Relaxed structures: La2CuGaAl6

In La2CuGaAl6, every Ga atom was replaced by Si, Zn or Ge. Each began in the structure of La2CuGaAl6, and the atoms and the lattice relaxed within its symmetry.

La2CuGaAl6 (P4mm), relaxed in PBEsol (our DFT code):
{"group": "P4mm", "cell": {"a": 4.253, "c": 10.884}, "sites": [["Al", "1a", 0, 0, 0.5944], ["Al", "1b", 0.5, 0.5, 0.1121], ["Al", "2c", 0, 0.5, 0.2584], ["Al", "2c", 0, 0.5, 0.7434], ["Cu", "1a", 0, 0, 0.374], ["Ga", "1b", 0.5, 0.5, 0.8827], ["La", "1a", 0, 0, 0.9986], ["La", "1b", 0.5, 0.5, 0.4959]]}

La2CuGaAl6 (P4mm), relaxed in WC (Quantum ESPRESSO):
{"group": "P4mm", "cell": {"a": 4.255, "c": 10.873}, "sites": [["Al", "1a", 0, 0, 0.5947], ["Al", "1b", 0.5, 0.5, 0.1123], ["Al", "2c", 0, 0.5, 0.2582], ["Al", "2c", 0, 0.5, 0.7434], ["Cu", "1a", 0, 0, 0.374], ["Ga", "1b", 0.5, 0.5, 0.8827], ["La", "1a", 0, 0, 0.9987], ["La", "1b", 0.5, 0.5, 0.4958]]}

La2CuGaAl6 (P4mm), relaxed in LAK (VASP):
{"group": "P4mm", "cell": {"a": 4.332, "c": 10.967}, "sites": [["Al", "1a", 0, 0, 0.5995], ["Al", "1b", 0.5, 0.5, 0.1138], ["Al", "2c", 0, 0.5, 0.2552], ["Al", "2c", 0, 0.5, 0.7437], ["Cu", "1a", 0, 0, 0.3737], ["Ga", "1b", 0.5, 0.5, 0.8811], ["La", "1a", 0, 0, 0.9997], ["La", "1b", 0.5, 0.5, 0.4956]]}

La2CuGaAl6 (P4mm), relaxed in HISS (our DFT code):
{"group": "P4mm", "cell": {"a": 4.286, "c": 10.93}, "sites": [["Al", "1a", 0, 0, 0.5978], ["Al", "1b", 0.5, 0.5, 0.1117], ["Al", "2c", 0, 0.5, 0.256], ["Al", "2c", 0, 0.5, 0.7444], ["Cu", "1a", 0, 0, 0.3746], ["Ga", "1b", 0.5, 0.5, 0.8822], ["La", "1a", 0, 0, 0.9983], ["La", "1b", 0.5, 0.5, 0.4959]]}

La2CuGaAl6 (P4mm), relaxed in HSE06 (our DFT code):
{"group": "P4mm", "cell": {"a": 4.292, "c": 10.954}, "sites": [["Al", "1a", 0, 0, 0.597], ["Al", "1b", 0.5, 0.5, 0.1122], ["Al", "2c", 0, 0.5, 0.2566], ["Al", "2c", 0, 0.5, 0.7438], ["Cu", "1a", 0, 0, 0.3745], ["Ga", "1b", 0.5, 0.5, 0.8825], ["La", "1a", 0, 0, 0.9984], ["La", "1b", 0.5, 0.5, 0.496]]}

La2CuSiAl6 (P4mm), relaxed in PBEsol (our DFT code) (doubtful: two programs disagree under PBEsol):
{"group": "P4mm", "cell": {"a": 4.235, "c": 10.857}, "sites": [["Al", "1a", 0, 0, 0.5964], ["Al", "1b", 0.5, 0.5, 0.1108], ["Al", "2c", 0, 0.5, 0.2581], ["Al", "2c", 0, 0.5, 0.7442], ["Cu", "1a", 0, 0, 0.3752], ["La", "1a", 0, 0, 0.9958], ["La", "1b", 0.5, 0.5, 0.4958], ["Si", "1b", 0.5, 0.5, 0.8827]]}

La2CuSiAl6 (P4mm), relaxed in WC (Quantum ESPRESSO):
{"group": "P4mm", "cell": {"a": 4.244, "c": 10.826}, "sites": [["Al", "1a", 0, 0, 0.597], ["Al", "1b", 0.5, 0.5, 0.1111], ["Al", "2c", 0, 0.5, 0.2579], ["Al", "2c", 0, 0.5, 0.7442], ["Cu", "1a", 0, 0, 0.3748], ["La", "1a", 0, 0, 0.9962], ["La", "1b", 0.5, 0.5, 0.4955], ["Si", "1b", 0.5, 0.5, 0.8824]]}

La2CuSiAl6 (P4mm), relaxed in LAK (VASP):
{"group": "P4mm", "cell": {"a": 4.331, "c": 10.785}, "sites": [["Al", "1a", 0, 0, 0.6038], ["Al", "1b", 0.5, 0.5, 0.1108], ["Al", "2c", 0, 0.5, 0.2535], ["Al", "2c", 0, 0.5, 0.7475], ["Cu", "1a", 0, 0, 0.3732], ["La", "1a", 0, 0, 0.9976], ["La", "1b", 0.5, 0.5, 0.4946], ["Si", "1b", 0.5, 0.5, 0.8792]]}

La2CuSiAl6 (P4mm), relaxed in HSE06 (our DFT code):
{"group": "P4mm", "cell": {"a": 4.286, "c": 10.842}, "sites": [["Al", "1a", 0, 0, 0.5999], ["Al", "1b", 0.5, 0.5, 0.1106], ["Al", "2c", 0, 0.5, 0.2555], ["Al", "2c", 0, 0.5, 0.7458], ["Cu", "1a", 0, 0, 0.3747], ["La", "1a", 0, 0, 0.9968], ["La", "1b", 0.5, 0.5, 0.4955], ["Si", "1b", 0.5, 0.5, 0.8812]]}

La2CuZnAl6 (P4mm), relaxed in PBEsol (our DFT code) (doubtful: two programs disagree under PBEsol):
{"group": "P4mm", "cell": {"a": 4.277, "c": 10.654}, "sites": [["Al", "1a", 0, 0, 0.5937], ["Al", "1b", 0.5, 0.5, 0.1068], ["Al", "2c", 0, 0.5, 0.2574], ["Al", "2c", 0, 0.5, 0.7474], ["Cu", "1a", 0, 0, 0.3701], ["La", "1a", 0, 0, 0.0031], ["La", "1b", 0.5, 0.5, 0.5009], ["Zn", "1b", 0.5, 0.5, 0.8771]]}

La2CuZnAl6 (P4mm), relaxed in WC (Quantum ESPRESSO):
{"group": "P4mm", "cell": {"a": 4.274, "c": 10.663}, "sites": [["Al", "1a", 0, 0, 0.5942], ["Al", "1b", 0.5, 0.5, 0.107], ["Al", "2c", 0, 0.5, 0.2572], ["Al", "2c", 0, 0.5, 0.7474], ["Cu", "1a", 0, 0, 0.3704], ["La", "1a", 0, 0, 0.0027], ["La", "1b", 0.5, 0.5, 0.5005], ["Zn", "1b", 0.5, 0.5, 0.8773]]}

La2CuZnAl6 (P4mm), relaxed in LAK (VASP):
{"group": "P4mm", "cell": {"a": 4.335, "c": 10.85}, "sites": [["Al", "1a", 0, 0, 0.5979], ["Al", "1b", 0.5, 0.5, 0.1092], ["Al", "2c", 0, 0.5, 0.2552], ["Al", "2c", 0, 0.5, 0.7461], ["Cu", "1a", 0, 0, 0.3718], ["La", "1a", 0, 0, 0.0026], ["La", "1b", 0.5, 0.5, 0.5003], ["Zn", "1b", 0.5, 0.5, 0.8769]]}

La2CuZnAl6 (P4mm), relaxed in HSE06 (our DFT code):
{"group": "P4mm", "cell": {"a": 4.305, "c": 10.794}, "sites": [["Al", "1a", 0, 0, 0.5946], ["Al", "1b", 0.5, 0.5, 0.1079], ["Al", "2c", 0, 0.5, 0.2565], ["Al", "2c", 0, 0.5, 0.7463], ["Cu", "1a", 0, 0, 0.3707], ["La", "1a", 0, 0, 0.0033], ["La", "1b", 0.5, 0.5, 0.5014], ["Zn", "1b", 0.5, 0.5, 0.8779]]}

La2CuGeAl6 (P4mm), relaxed in PBEsol (our DFT code):
{"group": "P4mm", "cell": {"a": 4.232, "c": 11.024}, "sites": [["Al", "1a", 0, 0, 0.5936], ["Al", "1b", 0.5, 0.5, 0.1152], ["Al", "2c", 0, 0.5, 0.26], ["Al", "2c", 0, 0.5, 0.7388], ["Cu", "1a", 0, 0, 0.3757], ["Ge", "1b", 0.5, 0.5, 0.885], ["La", "1a", 0, 0, 0], ["La", "1b", 0.5, 0.5, 0.4941]]}

La2CuGeAl6 (P4mm), relaxed in WC (Quantum ESPRESSO):
{"group": "P4mm", "cell": {"a": 4.237, "c": 11.005}, "sites": [["Al", "1a", 0, 0, 0.594], ["Al", "1b", 0.5, 0.5, 0.1155], ["Al", "2c", 0, 0.5, 0.2599], ["Al", "2c", 0, 0.5, 0.7386], ["Cu", "1a", 0, 0, 0.3755], ["Ge", "1b", 0.5, 0.5, 0.8848], ["La", "1a", 0, 0, 0.0006], ["La", "1b", 0.5, 0.5, 0.494]]}

La2CuGeAl6 (P4mm), relaxed in LAK (VASP):
{"group": "P4mm", "cell": {"a": 4.309, "c": 11.089}, "sites": [["Al", "1a", 0, 0, 0.599], ["Al", "1b", 0.5, 0.5, 0.1168], ["Al", "2c", 0, 0.5, 0.2564], ["Al", "2c", 0, 0.5, 0.7398], ["Cu", "1a", 0, 0, 0.3748], ["Ge", "1b", 0.5, 0.5, 0.8827], ["La", "1a", 0, 0, 0.0027], ["La", "1b", 0.5, 0.5, 0.4928]]}

La2CuGeAl6 (P4mm), relaxed in HISS (our DFT code):
{"group": "P4mm", "cell": {"a": 4.265, "c": 11.048}, "sites": [["Al", "1a", 0, 0, 0.5969], ["Al", "1b", 0.5, 0.5, 0.1152], ["Al", "2c", 0, 0.5, 0.2574], ["Al", "2c", 0, 0.5, 0.7397], ["Cu", "1a", 0, 0, 0.3757], ["Ge", "1b", 0.5, 0.5, 0.8837], ["La", "1a", 0, 0, 0.002], ["La", "1b", 0.5, 0.5, 0.4935]]}

La2CuGeAl6 (P4mm), relaxed in HSE06 (our DFT code):
{"group": "P4mm", "cell": {"a": 4.269, "c": 11.084}, "sites": [["Al", "1a", 0, 0, 0.5961], ["Al", "1b", 0.5, 0.5, 0.1155], ["Al", "2c", 0, 0.5, 0.2582], ["Al", "2c", 0, 0.5, 0.7391], ["Cu", "1a", 0, 0, 0.3758], ["Ge", "1b", 0.5, 0.5, 0.884], ["La", "1a", 0, 0, 0.0015], ["La", "1b", 0.5, 0.5, 0.4938]]}
